Relaxed structures from a DFT study of gaseous GaMe2(OMe); name: methoxodimethylgallium

They can include metastable forms and fragments. An ion may have rearranged or come apart. Learned potentials proposed many of the starting structures.

The neutral form of GaMe2(OMe) (3 C, 1 Ga, 9 H and 1 O atoms, singlet), relaxed in ωB97X-D3(BJ):
14
pbc="F F F"
Ga 0.341 -0.11 0.411
C 1.637 -1.085 1.501
H 2.583 -0.525 1.578
H 1.261 -1.228 2.527
H 1.847 -2.071 1.062
C -0.448 1.67 0.655
H -0.209 2.321 -0.202
H -0.08 2.157 1.57
H -1.546 1.602 0.716
C -1.104 -0.526 -1.986
O -0.189 -1.027 -1.042
H -0.642 -0.494 -2.99
H -1.993 -1.18 -2.049
H -1.459 0.496 -1.751

The cation of GaMe2(OMe) (3 C, 1 Ga, 9 H and 1 O atoms, charge +1, doublet), relaxed in ωB97X-D3(BJ):
14
pbc="F F F"
Ga 0.423 0.303 0.702
C 1.513 -1.211 1.172
H 2.377 -1.274 0.493
H 1.872 -1.115 2.206
H 0.93 -2.141 1.081
C -0.48 1.976 0.992
H -0.122 2.724 0.267
H -0.288 2.34 2.011
H -1.565 1.85 0.856
C -0.99 -0.726 -1.94
O 0.009 -0.068 -1.265
H -0.5 -1.479 -2.598
H -1.764 -1.173 -1.299
H -1.416 -0.006 -2.677

The anion of GaMe2(OMe) (3 C, 1 Ga, 9 H and 1 O atoms, charge -1, doublet), relaxed in ωB97X-D3(BJ):
14
pbc="F F F"
Ga 0.232 -0.373 0.722
C -1.316 -1.171 -0.331
H -2.008 -1.7 0.348
H -1.88 -0.362 -0.835
H -0.983 -1.887 -1.101
C -0.348 0.871 2.207
H 0.521 1.354 2.685
H -0.916 0.335 2.987
H -0.995 1.666 1.79
C 1.541 0.24 -1.714
O 1.216 0.734 -0.46
H 0.651 -0.066 -2.311
H 2.074 1.011 -2.313
H 2.21 -0.651 -1.675
